Relaxed structures from a DFT study of interstitial C near the interface of SiO2 on 4H-SiC(11-20)

They can include metastable forms and reference structures, such as a clean host or a free molecule. Learned potentials proposed many of the starting structures, and made any amorphous part.

A periodic cell (C81H4O57Si106, charge +1, net moment 1 μB), relaxed in r2SCAN:
248
Lattice="10.6618 0 0 0 10.0772 0 0.455 0.5969 26.1351" pbc="T T T"
C 8.098 2.117 0.5
Si 2.797 0.161 0.558
C 2.817 2.083 0.555
C 4.546 7.081 0.627
Si 6.337 7.628 0.634
C 6.414 9.522 0.589
Si 8.112 0.217 0.683
Si 1.014 2.639 0.74
Si 6.327 2.73 0.74
Si 4.567 5.192 0.683
C 10.043 7.226 0.72
C 1.079 9.518 0.718
C 0.927 4.534 0.755
C 6.332 4.601 0.789
Si 9.915 5.357 0.756
Si 1.168 7.673 0.856
Si 5.442 0.156 2.125
Si 3.694 2.674 2.147
Si 9.016 2.734 2.107
C 3.67 9.617 2.12
Si 0.114 0.175 2.182
C 5.458 2.044 2.236
C 0.114 2.059 2.238
C 3.679 4.555 2.209
C 9.021 4.625 2.246
C 7.262 7.113 2.201
Si 3.712 7.713 2.206
Si 9.038 7.776 2.207
C 9.004 9.663 2.204
Si 1.906 5.166 2.259
Si 7.243 5.229 2.278
C 1.975 7.037 2.346
Si 2.792 0.17 3.641
Si 8.114 0.201 3.726
C 2.792 2.06 3.708
C 8.132 2.093 3.702
Si 4.574 5.195 3.745
C 4.605 7.093 3.736
Si 6.37 7.738 3.738
C 1.015 9.611 3.727
C 6.348 9.622 3.703
Si 1.008 2.682 3.764
Si 6.351 2.689 3.756
C 1.011 4.564 3.797
C 6.346 4.579 3.793
Si 9.904 5.217 3.781
C 9.903 7.119 3.767
Si 1.024 7.72 3.793
C 3.694 9.602 5.147
Si 0.094 0.169 5.257
Si 5.463 0.184 5.255
C 0.128 2.055 5.305
C 5.472 2.073 5.307
Si 3.69 2.68 5.259
Si 9.018 2.7 5.269
C 3.681 4.562 5.292
C 9.013 4.587 5.314
Si 1.905 5.194 5.317
Si 7.239 5.226 5.311
C 1.912 7.095 5.33
C 7.234 7.123 5.299
Si 3.692 7.707 5.252
Si 9.007 7.735 5.295
C 8.987 9.627 5.278
Si 2.706 0.167 6.56
Si 8.141 0.183 6.832
C 2.808 2.028 6.818
C 8.145 2.076 6.832
Si 1.015 2.673 6.848
Si 6.383 2.726 6.83
Si 4.584 5.164 6.822
Si 9.898 5.206 6.849
C 4.585 7.053 6.792
C 9.889 7.104 6.842
Si 0.997 7.704 6.845
Si 6.348 7.735 6.846
C 0.969 9.604 6.806
C 1.013 4.552 6.853
C 6.368 4.596 6.851
C 6.329 9.64 6.85
C 3.428 9.244 7.907
Si 3.61 7.465 8.32
Si 5.671 0.332 8.442
C 10.806 2.073 8.415
C 5.533 2.17 8.401
Si 3.698 2.656 8.389
Si 9.025 2.701 8.391
C 3.681 4.563 8.389
C 9.022 4.59 8.397
Si 1.873 5.147 8.406
Si 7.247 5.226 8.398
C 1.831 7.02 8.398
C 7.242 7.123 8.383
Si 9.024 7.74 8.391
C 9.031 9.633 8.391
Si 0.155 10.262 8.394
C 3.934 9.991 8.862
C 8.145 2.086 9.946
Si 4.582 5.205 9.947
Si 9.909 5.223 9.939
C 4.562 7.124 9.894
C 9.913 7.121 9.936
Si 6.362 7.748 9.919
C 2.785 2.111 9.968
Si 1 2.706 9.983
Si 6.379 2.741 9.976
C 1.017 4.576 9.97
C 6.369 4.617 9.955
Si 1.029 7.722 9.954
C 1.046 9.627 9.957
C 6.4 9.644 9.978
Si 8.177 10.267 9.96
Si 2.761 0.257 10.215
C 5.459 2.095 11.507
C 10.784 2.089 11.546
Si 3.685 2.718 11.498
Si 9.016 2.711 11.496
C 3.703 4.591 11.492
C 9.037 4.6 11.479
Si 1.929 5.221 11.505
Si 7.261 5.238 11.494
C 1.927 7.116 11.484
C 7.271 7.133 11.459
Si 3.698 7.726 11.47
Si 9.05 7.749 11.485
C 9.03 9.635 11.496
Si 5.467 10.28 11.526
Si 10.793 10.268 11.524
C 3.698 9.616 11.628
C 4.654 7.058 12.93
C 2.749 2.054 12.97
C 8.097 2.066 13.022
C 6.387 4.592 13.045
Si 4.608 5.183 13.044
Si 9.956 5.248 13
C 9.956 7.13 13.027
Si 1.076 7.757 13.05
Si 6.39 7.761 12.988
C 6.324 9.652 13.045
Si 8.102 10.246 13.037
Si 1.028 2.742 13.106
Si 6.346 2.71 13.079
C 1.088 4.637 13.076
C 1.008 9.635 13.057
Si 2.771 10.253 13.132
Si 3.864 7.696 14.444
Si 3.584 2.617 14.496
Si 8.984 2.75 14.476
C 9.047 4.627 14.506
Si 7.299 5.316 14.527
C 7.273 7.174 14.524
C 9.001 9.571 14.515
C 5.373 2.057 14.61
C 10.727 2.051 14.624
C 3.736 4.519 14.622
Si 2.001 5.341 14.634
C 2.081 7.221 14.564
Si 9.029 7.715 14.562
C 3.726 9.539 14.599
Si 10.705 10.233 14.562
Si 5.465 10.237 14.652
H 8.503 9.942 15.419
H 2.882 2.097 15.686
O 4.778 7.25 15.757
O 5.47 2.716 15.922
O 6.451 5.017 15.888
O 0.967 5.059 15.854
O 9.715 6.936 15.879
O 3.109 9.43 15.938
O 0.601 9.491 15.9
O 6.222 9.464 15.888
O 0.336 2.443 16.031
O 8.447 2.355 15.987
Si 4.997 4.313 16.031
Si 10.024 5.323 15.953
Si 6.31 7.814 16.009
Si 1.792 8.398 16.023
Si 9.676 2.811 16.981
O 9.601 4.433 17.251
O 6.961 7.455 17.448
O 1.617 7.562 17.377
O 4.35 4.649 17.454
O 9.661 2.052 18.366
Si 7.171 8.108 18.933
Si 4.546 4.272 19.009
Si 1.718 7.767 18.978
O 8.609 8.869 18.974
O 5.853 9.032 19.135
O 3.301 8.011 19.209
O 3.985 2.8 19.267
O 6.117 4.303 19.361
O 0.632 8.907 19.371
O 3.708 10.413 19.602
Si 4.401 9.003 19.844
Si 9.301 2.09 19.94
O 3.744 5.303 19.93
O 1.387 6.451 19.866
Si 9.832 9.193 20.011
Si 3.289 1.726 20.224
O 1.697 1.975 20.231
O 7.748 2.42 20.175
O 7.207 7.071 20.163
O 9.685 0.641 20.491
Si 6.868 3.677 20.654
O 10.157 3.189 20.75
Si 2.455 5.68 20.822
Si 0.986 2.951 21.306
O 7.743 4.84 21.333
O 1.743 4.371 21.42
O 9.709 8.362 21.381
O 4.594 8.623 21.401
Si 7.175 6.322 21.596
O 3.704 1.767 21.783
O 5.787 3.243 21.75
O 3.007 6.595 22.044
O 5.651 6.324 22.154
Si 4.411 7.343 22.372
Si 4.984 2.19 22.65
O 1.01 2.263 22.784
O 8.098 6.973 22.755
Si 8.976 8.326 22.811
O 5.89 0.907 22.961
O 7.985 9.56 23.12
Si 7.181 0.649 23.895
O 8.066 2.015 23.908
O 4.431 7.874 23.895
O 4.522 2.875 24.027
O 10.036 3.763 24.025
O 10.127 8.259 23.954
Si 0.851 3.117 24.143
O 2.211 4.016 24.324
O 7.584 4.554 24.415
Si 8.636 3.296 24.714
Si 3.63 3.666 25.092
Si 3.958 8.349 25.345
O 7.451 7.42 25.448
Si 10.296 8.975 25.38
O 3.855 9.988 25.421
O 6.465 10.466 25.36
O 4.313 5.093 25.503
Si 7.766 5.795 25.473
O 0.966 9.946 25.494
O 9.149 10.115 25.505
O 0.749 2.445 25.621
H 6.006 2.878 25.719
O 9.375 5.649 25.657
O 2.472 7.737 25.682
H 1.908 5.528 26.019

A periodic cell (C81H4O57Si106, charge +1, net moment 1 μB), relaxed in r2SCAN:
248
Lattice="10.6618 0 0 0 10.0772 0 0.455 0.5969 26.1351" pbc="T T T"
C 8.097 2.118 0.502
Si 2.796 0.162 0.56
C 2.817 2.084 0.558
C 4.545 7.082 0.63
Si 6.337 7.629 0.637
C 6.413 9.523 0.592
Si 8.111 0.218 0.686
Si 1.014 2.64 0.742
Si 6.326 2.731 0.743
Si 4.566 5.194 0.686
C 10.042 7.226 0.723
C 1.078 9.519 0.721
C 0.926 4.535 0.757
C 6.331 4.602 0.791
Si 9.914 5.358 0.759
Si 1.167 7.674 0.859
Si 5.441 0.157 2.128
Si 3.693 2.675 2.149
Si 9.015 2.735 2.11
C 3.669 9.619 2.123
Si 0.113 0.177 2.185
C 5.457 2.045 2.239
C 0.113 2.06 2.24
C 3.678 4.556 2.212
C 9.021 4.626 2.248
C 7.261 7.114 2.204
Si 3.711 7.714 2.208
Si 9.037 7.777 2.209
C 9.003 9.664 2.207
Si 1.905 5.167 2.261
Si 7.242 5.23 2.281
C 1.974 7.038 2.349
Si 2.791 0.171 3.643
Si 8.113 0.202 3.729
C 2.791 2.061 3.71
C 8.131 2.094 3.705
Si 4.573 5.197 3.748
C 4.604 7.094 3.739
Si 6.369 7.739 3.74
C 1.014 9.612 3.729
C 6.347 9.624 3.706
Si 1.008 2.683 3.766
Si 6.35 2.691 3.759
C 1.01 4.565 3.799
C 6.346 4.58 3.795
Si 9.903 5.218 3.784
C 9.902 7.12 3.769
Si 1.024 7.721 3.795
C 3.693 9.604 5.149
Si 0.093 0.17 5.259
Si 5.462 0.185 5.258
C 0.128 2.056 5.308
C 5.471 2.074 5.31
Si 3.689 2.681 5.262
Si 9.017 2.702 5.272
C 3.68 4.563 5.294
C 9.012 4.588 5.316
Si 1.904 5.195 5.32
Si 7.238 5.227 5.313
C 1.911 7.096 5.333
C 7.233 7.125 5.302
Si 3.691 7.708 5.255
Si 9.006 7.737 5.298
C 8.987 9.628 5.281
Si 2.705 0.168 6.562
Si 8.14 0.184 6.834
C 2.808 2.03 6.82
C 8.144 2.077 6.834
Si 6.382 2.728 6.833
Si 4.583 5.165 6.825
C 4.584 7.055 6.795
C 9.888 7.105 6.844
Si 0.997 7.705 6.848
Si 6.347 7.736 6.848
C 0.969 9.606 6.808
Si 1.014 2.674 6.85
C 1.012 4.553 6.855
C 6.367 4.597 6.854
Si 9.897 5.207 6.852
C 6.328 9.642 6.853
C 3.427 9.245 7.909
Si 3.609 7.467 8.323
Si 5.67 0.333 8.444
C 10.805 2.074 8.417
C 5.532 2.171 8.403
Si 3.697 2.658 8.392
Si 9.024 2.702 8.393
C 3.681 4.564 8.391
C 9.021 4.591 8.399
Si 1.871 5.148 8.409
Si 7.246 5.227 8.4
C 1.83 7.021 8.4
C 7.241 7.124 8.386
Si 9.023 7.741 8.394
C 9.031 9.633 8.393
Si 0.154 10.263 8.397
C 3.935 9.991 8.865
C 8.144 2.087 9.949
Si 4.582 5.206 9.949
Si 9.908 5.224 9.942
C 4.561 7.125 9.897
C 9.912 7.122 9.938
Si 6.361 7.749 9.921
C 2.785 2.111 9.97
Si 1 2.707 9.986
Si 6.378 2.742 9.978
C 1.016 4.577 9.972
C 6.368 4.618 9.958
Si 1.028 7.723 9.957
C 1.045 9.628 9.959
C 6.399 9.645 9.98
Si 8.176 10.268 9.963
Si 2.76 0.257 10.218
C 5.459 2.096 11.509
C 10.783 2.089 11.548
Si 3.685 2.719 11.5
Si 9.015 2.712 11.498
C 3.702 4.591 11.494
C 9.036 4.601 11.481
Si 1.928 5.222 11.507
Si 7.26 5.238 11.497
C 1.926 7.117 11.486
C 7.27 7.134 11.461
Si 3.697 7.727 11.473
Si 9.05 7.75 11.488
C 9.029 9.636 11.498
Si 5.466 10.281 11.529
Si 10.792 10.269 11.527
C 3.697 9.617 11.63
C 4.653 7.059 12.933
C 2.748 2.055 12.973
C 8.097 2.066 13.024
C 6.386 4.592 13.047
Si 4.607 5.184 13.046
Si 9.955 5.249 13.003
C 9.955 7.131 13.029
Si 6.389 7.761 12.991
C 6.323 9.653 13.047
Si 8.101 10.247 13.039
Si 1.028 2.743 13.108
Si 6.345 2.711 13.081
C 1.087 4.638 13.078
Si 1.075 7.758 13.052
C 1.007 9.636 13.059
Si 2.77 10.254 13.135
Si 3.864 7.697 14.447
Si 3.583 2.618 14.498
Si 8.983 2.751 14.478
C 9.046 4.628 14.508
Si 7.298 5.317 14.53
C 7.272 7.174 14.526
C 9 9.572 14.517
C 5.372 2.058 14.612
C 10.727 2.053 14.626
C 3.735 4.52 14.625
Si 2 5.342 14.637
C 2.08 7.222 14.567
Si 9.028 7.716 14.565
C 3.725 9.54 14.601
Si 10.704 10.234 14.565
Si 5.464 10.238 14.654
H 8.502 9.943 15.421
H 2.881 2.098 15.688
O 4.777 7.251 15.76
O 5.469 2.717 15.924
O 6.45 5.018 15.89
O 0.967 5.06 15.856
O 9.713 6.937 15.881
O 3.108 9.431 15.94
O 0.6 9.492 15.903
O 6.221 9.465 15.89
O 0.336 2.445 16.032
O 8.447 2.355 15.99
Si 4.996 4.314 16.033
Si 10.023 5.324 15.955
Si 6.309 7.815 16.012
Si 1.792 8.399 16.025
Si 9.677 2.812 16.983
O 9.6 4.434 17.253
O 1.617 7.564 17.38
O 4.348 4.65 17.456
O 6.96 7.456 17.451
O 9.666 2.053 18.368
Si 7.17 8.109 18.936
Si 4.544 4.275 19.011
Si 1.717 7.769 18.981
O 8.607 8.87 18.977
O 5.852 9.033 19.138
O 3.299 8.014 19.213
O 3.984 2.803 19.271
O 6.115 4.306 19.363
O 0.63 8.909 19.373
O 3.708 10.416 19.606
Si 4.4 9.005 19.847
Si 9.301 2.092 19.941
O 3.742 5.307 19.931
O 1.385 6.453 19.869
Si 9.83 9.195 20.014
Si 3.288 1.728 20.227
O 1.696 1.976 20.234
O 7.748 2.423 20.171
O 7.206 7.072 20.166
O 9.683 0.643 20.494
Si 6.867 3.678 20.654
O 10.156 3.191 20.753
Si 2.454 5.682 20.824
Si 0.985 2.952 21.308
O 7.742 4.841 21.335
O 1.742 4.372 21.422
O 9.707 8.364 21.384
O 4.593 8.624 21.405
Si 7.174 6.323 21.599
O 5.787 3.241 21.749
O 3.701 1.77 21.787
O 3.007 6.596 22.047
O 5.65 6.325 22.157
Si 4.41 7.344 22.375
Si 4.984 2.192 22.652
O 1.009 2.265 22.787
O 8.098 6.973 22.757
Si 8.974 8.328 22.814
O 5.888 0.908 22.965
O 7.982 9.56 23.123
Si 7.18 0.65 23.898
O 8.065 2.016 23.911
O 4.43 7.875 23.897
O 4.524 2.882 24.028
O 10.035 3.764 24.028
O 10.125 8.26 23.957
Si 0.849 3.118 24.146
O 2.21 4.016 24.326
O 7.583 4.555 24.417
Si 8.635 3.297 24.717
Si 3.629 3.668 25.095
Si 3.957 8.35 25.347
Si 10.295 8.976 25.383
O 3.854 9.99 25.424
O 6.464 10.468 25.363
O 4.312 5.095 25.506
Si 7.765 5.796 25.476
O 7.45 7.421 25.45
O 0.965 9.947 25.497
O 9.148 10.116 25.508
O 0.748 2.446 25.624
H 6.005 2.879 25.722
O 9.374 5.65 25.659
O 2.471 7.738 25.685
H 1.907 5.529 26.021

A periodic cell (C81H4O57Si106, charge +1, net moment 1 μB), relaxed in r2SCAN:
248
Lattice="10.6618 0 0 0 10.0772 0 0.455 0.5969 26.1351" pbc="T T T"
C 8.105 2.115 0.508
Si 2.807 0.158 0.604
C 2.826 2.079 0.574
Si 6.344 7.626 0.645
C 6.421 9.521 0.599
Si 8.121 0.214 0.694
Si 1.023 2.634 0.746
Si 6.333 2.726 0.75
Si 4.575 5.189 0.703
C 4.554 7.079 0.652
C 10.052 7.223 0.729
C 1.089 9.513 0.739
C 0.935 4.532 0.761
C 6.339 4.598 0.8
Si 9.923 5.354 0.764
Si 1.177 7.67 0.872
Si 5.45 0.153 2.143
Si 9.022 2.731 2.114
Si 0.127 0.172 2.198
C 5.464 2.041 2.245
C 0.122 2.056 2.242
Si 3.701 2.67 2.167
C 3.688 4.553 2.229
C 7.27 7.11 2.211
Si 3.722 7.715 2.235
Si 9.046 7.774 2.213
C 3.677 9.618 2.184
C 9.015 9.66 2.216
C 9.029 4.622 2.253
Si 1.915 5.162 2.265
Si 7.25 5.225 2.289
C 1.986 7.031 2.362
Si 2.807 0.169 3.731
Si 8.126 0.199 3.738
C 2.798 2.061 3.731
C 8.133 2.091 3.706
Si 6.377 7.736 3.747
C 1.034 9.603 3.744
C 6.358 9.619 3.713
Si 1.015 2.681 3.765
Si 6.353 2.686 3.765
C 1.019 4.564 3.8
C 6.351 4.575 3.801
Si 4.58 5.202 3.766
Si 9.91 5.213 3.787
C 4.609 7.101 3.771
C 9.915 7.115 3.771
Si 1.035 7.715 3.799
Si 0.12 0.178 5.255
Si 5.476 0.172 5.273
C 0.114 2.039 5.278
C 5.473 2.066 5.311
Si 3.694 2.685 5.278
Si 9.014 2.698 5.27
C 3.693 4.58 5.312
C 9.02 4.585 5.321
Si 1.914 5.18 5.324
Si 7.244 5.211 5.321
C 7.25 7.106 5.299
Si 3.704 7.727 5.3
Si 9.011 7.737 5.289
C 3.697 9.612 5.284
C 9.013 9.624 5.286
C 1.917 7.096 5.361
Si 2.828 0.183 6.821
Si 8.141 0.18 6.83
C 2.81 2.056 6.825
C 8.143 2.075 6.831
Si 1.003 2.599 6.812
Si 6.368 2.7 6.844
C 0.998 4.449 6.798
C 4.588 7.109 6.848
C 9.908 7.113 6.842
Si 6.379 7.734 6.834
Si 0.951 7.837 6.755
C 6.368 9.621 6.825
C 1.016 9.682 6.823
C 6.361 4.588 6.862
Si 4.58 5.2 6.853
Si 9.92 5.195 6.853
Si 5.521 0.207 8.379
C 5.513 2.075 8.396
C 10.793 2.061 8.408
Si 3.731 2.626 8.376
Si 9.02 2.698 8.387
C 3.732 4.504 8.39
C 9.034 4.59 8.395
Si 1.9 4.742 8.393
Si 7.253 5.216 8.397
C 1.528 6.425 8.387
C 7.257 7.111 8.383
C 1.996 7.629 8.433
Si 9.025 7.739 8.391
Si 3.85 7.861 8.381
C 9.019 9.624 8.385
C 3.751 9.706 8.38
Si 10.782 10.267 8.398
C 2.803 2.06 9.917
C 8.136 2.077 9.936
C 6.367 4.591 9.941
Si 4.584 5.201 9.931
Si 9.93 5.205 9.932
C 4.597 7.108 9.905
C 9.921 7.121 9.939
Si 6.386 7.737 9.929
C 6.362 9.626 9.93
Si 2.817 10.266 9.94
Si 8.136 10.258 9.936
Si 1 2.613 10.005
Si 6.363 2.704 9.952
C 1.01 4.47 10.008
C 1.001 9.711 9.981
Si 0.957 7.866 10.058
Si 3.708 7.723 11.444
C 5.454 2.078 11.491
Si 3.677 2.69 11.454
Si 9 2.707 11.489
C 3.701 4.576 11.471
C 9.037 4.594 11.468
Si 1.931 5.2 11.493
Si 7.258 5.217 11.481
C 1.923 7.114 11.458
C 7.278 7.113 11.459
Si 9.039 7.747 11.493
C 3.685 9.609 11.47
C 9.005 9.631 11.479
Si 5.453 10.262 11.473
Si 10.765 10.287 11.54
C 10.759 2.079 11.568
C 2.74 2.046 12.929
C 4.646 7.046 12.912
C 8.084 2.059 13.015
C 6.38 4.581 13.033
Si 4.6 5.169 13.026
Si 9.95 5.241 12.993
C 9.953 7.124 13.024
Si 1.072 7.749 13.046
Si 6.382 7.75 12.976
C 1.002 9.625 13.042
C 6.305 9.64 13.007
Si 2.769 10.243 13.014
Si 8.081 10.24 13.017
Si 1.022 2.739 13.101
Si 6.332 2.699 13.06
C 1.084 4.636 13.068
Si 3.858 7.689 14.42
Si 3.57 2.603 14.462
Si 8.975 2.742 14.468
C 9.038 4.62 14.497
Si 7.288 5.309 14.517
C 7.261 7.169 14.517
C 3.721 9.53 14.501
C 8.988 9.569 14.494
C 5.357 2.047 14.586
C 10.724 2.047 14.62
C 3.726 4.506 14.606
Si 1.995 5.334 14.626
C 2.076 7.213 14.551
Si 9.019 7.712 14.558
Si 5.449 10.23 14.607
Si 10.699 10.227 14.552
H 8.495 9.945 15.399
H 2.861 2.086 15.648
O 4.759 7.265 15.749
O 0.959 5.058 15.846
O 3.058 9.485 15.824
O 5.464 2.7 15.899
O 6.436 5.011 15.876
Si 10.014 5.319 15.944
O 9.702 6.93 15.874
O 0.559 9.468 15.898
O 6.2 9.469 15.856
O 8.442 2.348 15.981
O 0.331 2.436 16.026
Si 4.987 4.294 16.017
Si 6.295 7.821 15.998
Si 1.785 8.41 15.991
Si 9.67 2.807 16.974
O 9.592 4.429 17.242
O 4.349 4.628 17.445
O 6.945 7.476 17.442
O 1.662 7.589 17.361
O 9.661 2.055 18.363
Si 7.171 8.116 18.932
Si 4.553 4.269 19.004
Si 1.737 7.777 18.966
O 8.616 8.864 18.973
O 5.862 9.051 19.148
O 3.319 8.014 19.22
O 4.001 2.796 19.276
O 6.124 4.305 19.358
O 0.64 8.908 19.358
O 3.704 10.414 19.616
O 1.402 6.457 19.848
Si 9.306 2.094 19.938
O 3.752 5.302 19.923
Si 4.411 9.012 19.858
Si 9.842 9.193 20.006
Si 3.296 1.731 20.235
O 1.706 1.988 20.236
O 7.754 2.424 20.179
O 7.202 7.075 20.159
O 9.693 0.643 20.484
O 10.161 3.194 20.748
Si 6.873 3.682 20.654
Si 2.465 5.689 20.814
Si 0.99 2.965 21.307
O 7.745 4.848 21.333
O 1.744 4.387 21.419
O 9.726 8.37 21.383
O 4.605 8.635 21.416
Si 7.179 6.331 21.596
O 3.711 1.772 21.795
O 5.793 3.247 21.753
O 3.017 6.604 22.037
O 5.66 6.337 22.168
Si 4.417 7.353 22.384
Si 4.995 2.196 22.658
O 8.112 6.98 22.749
O 1.016 2.275 22.785
Si 8.991 8.333 22.812
O 5.902 0.912 22.969
O 7.998 9.564 23.125
Si 7.193 0.652 23.902
O 8.08 2.016 23.916
O 4.428 7.882 23.909
O 4.537 2.881 24.037
O 10.046 3.768 24.039
O 10.14 8.265 23.959
Si 0.861 3.119 24.151
O 2.224 4.012 24.336
O 7.592 4.554 24.423
Si 8.646 3.297 24.724
Si 3.642 3.662 25.108
Si 3.969 8.347 25.369
Si 10.31 8.975 25.389
O 6.479 10.467 25.367
O 4.32 5.091 25.522
Si 7.77 5.793 25.484
O 7.452 7.418 25.456
O 0.981 9.944 25.512
O 3.878 9.986 25.473
O 9.161 10.112 25.517
O 0.761 2.441 25.626
H 6.014 2.876 25.728
O 9.38 5.651 25.666
O 2.483 7.735 25.7
H 1.915 5.525 26.024

A periodic cell (C81H4O57Si106, charge +2), relaxed in r2SCAN:
248
Lattice="10.6618 0 0 0 10.0772 0 0.455 0.5969 26.1351" pbc="T T T"
C 8.113 2.131 0.499
Si 2.813 0.178 0.567
C 2.833 2.097 0.56
C 4.562 7.096 0.641
Si 6.352 7.643 0.633
C 6.431 9.537 0.584
Si 8.13 0.232 0.678
Si 1.029 2.654 0.737
Si 6.343 2.745 0.733
Si 4.582 5.208 0.684
C 10.06 7.24 0.723
C 1.097 9.532 0.725
C 0.942 4.55 0.758
C 6.346 4.615 0.788
Si 9.93 5.372 0.753
Si 1.184 7.688 0.86
Si 5.464 0.172 2.115
Si 3.71 2.692 2.142
Si 9.03 2.749 2.099
C 3.691 9.633 2.143
Si 0.132 0.192 2.182
C 0.129 2.075 2.24
C 5.472 2.058 2.233
C 3.694 4.574 2.217
C 9.035 4.639 2.246
C 7.277 7.127 2.204
Si 3.728 7.729 2.217
Si 9.054 7.789 2.204
C 9.025 9.676 2.204
Si 1.92 5.182 2.258
Si 7.258 5.243 2.273
C 1.991 7.052 2.355
Si 2.808 0.189 3.652
Si 8.143 0.216 3.719
C 2.805 2.08 3.712
C 8.144 2.107 3.701
Si 6.364 2.704 3.745
Si 4.588 5.222 3.746
Si 6.389 7.75 3.737
C 1.041 9.627 3.735
C 6.373 9.635 3.693
Si 1.018 2.701 3.761
C 1.024 4.58 3.801
C 6.357 4.592 3.793
Si 9.915 5.23 3.778
C 4.619 7.12 3.764
C 9.92 7.132 3.769
Si 1.04 7.734 3.793
Si 5.495 0.195 5.227
Si 3.703 2.725 5.239
C 3.711 9.624 5.198
Si 0.136 0.184 5.263
C 0.134 2.072 5.306
C 5.473 2.084 5.3
Si 9.023 2.714 5.263
C 3.694 4.602 5.298
C 9.023 4.6 5.317
Si 1.911 5.217 5.316
Si 7.249 5.229 5.307
C 1.923 7.114 5.338
C 7.252 7.123 5.301
Si 3.695 7.729 5.282
Si 9.03 7.744 5.295
C 9.037 9.635 5.271
Si 2.721 0.295 6.556
Si 8.191 0.189 6.805
C 2.787 2.127 6.796
C 8.142 2.082 6.826
Si 0.99 2.714 6.844
Si 6.374 2.725 6.818
Si 4.585 5.194 6.835
Si 6.376 7.729 6.841
C 1.043 9.631 6.843
C 6.417 9.625 6.777
C 1.013 4.586 6.859
C 6.362 4.601 6.856
Si 9.9 5.225 6.852
C 4.575 7.117 6.857
C 9.913 7.125 6.851
Si 1.029 7.727 6.851
C 3.942 9.949 7.919
Si 5.733 0.291 8.321
Si 10.798 0.192 8.397
C 5.497 2.123 8.392
C 10.795 2.078 8.407
Si 3.68 2.677 8.38
Si 9.013 2.701 8.387
C 3.684 4.572 8.403
C 9.02 4.587 8.395
Si 1.876 5.159 8.412
Si 7.247 5.215 8.401
C 1.86 7.059 8.414
C 7.248 7.113 8.387
Si 3.662 7.415 8.441
Si 9.028 7.735 8.393
C 9.026 9.629 8.382
C 3.427 9.259 8.846
C 2.782 2.036 9.929
C 8.127 2.068 9.936
Si 9.898 5.206 9.943
C 9.899 7.101 9.941
Si 6.372 7.72 9.928
C 6.332 9.624 9.914
Si 8.142 10.252 9.942
Si 0.991 2.689 9.975
Si 6.364 2.706 9.975
C 1.016 4.567 9.966
C 6.369 4.579 9.95
Si 4.592 5.153 9.975
C 4.603 7.049 9.968
Si 0.998 7.707 9.974
C 0.94 9.611 9.984
Si 2.638 10.275 10.216
C 5.442 2.071 11.498
C 10.764 2.078 11.539
Si 3.666 2.677 11.484
Si 8.995 2.696 11.495
C 3.685 4.55 11.495
C 9.025 4.581 11.478
Si 1.916 5.2 11.512
Si 7.25 5.211 11.498
C 1.915 7.099 11.488
C 7.262 7.11 11.464
Si 3.69 7.687 11.499
Si 9.034 7.729 11.494
C 8.974 9.616 11.49
Si 5.438 10.264 11.493
Si 10.727 10.261 11.545
C 3.675 9.589 11.572
C 4.635 7.027 12.949
C 2.727 2.03 12.953
C 8.077 2.047 13.018
C 6.37 4.57 13.042
Si 9.939 5.229 13.006
C 9.939 7.113 13.03
Si 6.37 7.736 12.993
C 6.285 9.628 13.017
Si 8.061 10.228 13.036
Si 1.007 2.725 13.106
Si 6.327 2.689 13.078
C 1.071 4.619 13.077
Si 4.589 5.15 13.055
Si 1.056 7.737 13.059
C 0.978 9.617 13.052
Si 2.742 10.235 13.106
Si 3.561 2.594 14.49
Si 8.963 2.732 14.479
C 9.027 4.609 14.505
Si 7.28 5.296 14.531
C 7.25 7.155 14.526
Si 3.844 7.671 14.46
C 8.97 9.555 14.508
C 5.35 2.036 14.6
C 10.708 2.034 14.623
C 3.713 4.493 14.626
Si 1.981 5.321 14.643
C 2.06 7.201 14.569
Si 9.006 7.697 14.568
C 3.703 9.515 14.569
Si 5.436 10.218 14.636
Si 10.676 10.216 14.568
H 8.476 9.927 15.414
H 2.85 2.061 15.666
O 4.755 7.243 15.774
O 5.445 2.686 15.914
O 0.945 5.039 15.856
O 6.428 4.991 15.884
O 9.695 6.917 15.879
O 3.061 9.44 15.893
O 0.558 9.462 15.901
O 6.199 9.451 15.866
O 8.43 2.332 15.987
O 0.318 2.427 16.024
Si 4.976 4.284 16.04
Si 10.002 5.305 15.96
Si 6.292 7.803 16.019
Si 1.763 8.384 16.025
Si 9.659 2.79 16.985
O 9.575 4.412 17.25
O 6.957 7.454 17.449
O 1.617 7.555 17.382
O 4.334 4.627 17.457
O 9.66 2.033 18.368
Si 7.172 8.108 18.94
Si 4.543 4.275 19.021
Si 1.72 7.773 18.986
O 8.612 8.864 18.97
O 5.854 9.032 19.132
O 3.303 8.02 19.204
O 3.991 2.803 19.287
O 6.116 4.317 19.36
O 0.632 8.916 19.363
O 3.715 10.417 19.615
Si 4.405 9.004 19.848
Si 9.298 2.086 19.945
O 3.74 5.314 19.93
O 1.388 6.464 19.883
Si 9.832 9.192 20.01
Si 3.292 1.727 20.239
O 1.7 1.973 20.238
O 7.746 2.428 20.167
O 7.208 7.077 20.173
O 9.674 0.637 20.5
O 10.157 3.186 20.749
Si 6.871 3.686 20.65
Si 2.456 5.686 20.833
Si 0.986 2.953 21.307
O 7.75 4.844 21.335
O 1.742 4.374 21.425
O 9.717 8.356 21.378
O 4.6 8.619 21.404
Si 7.183 6.326 21.605
O 5.788 3.252 21.746
O 3.704 1.77 21.8
O 3.017 6.592 22.059
O 5.662 6.326 22.172
Si 4.42 7.344 22.38
Si 4.994 2.198 22.65
O 1.012 2.268 22.789
O 8.11 6.975 22.765
Si 8.99 8.329 22.81
O 5.904 0.916 22.96
O 8.002 9.565 23.123
Si 7.197 0.658 23.887
O 8.083 2.024 23.907
O 4.444 7.885 23.903
O 4.544 2.887 24.034
O 10.051 3.782 24.032
O 10.144 8.269 23.955
Si 0.863 3.127 24.143
O 2.224 4.024 24.328
O 7.595 4.565 24.416
Si 8.65 3.308 24.706
Si 3.646 3.679 25.089
Si 3.975 8.361 25.35
Si 10.316 8.988 25.376
O 3.88 10.002 25.442
O 6.484 10.479 25.358
O 4.323 5.107 25.511
Si 7.78 5.81 25.467
O 7.462 7.435 25.451
O 0.987 9.958 25.503
O 9.171 10.128 25.507
O 0.762 2.457 25.625
H 6.019 2.888 25.718
O 9.387 5.667 25.658
O 2.49 7.749 25.692
H 1.924 5.542 26.021
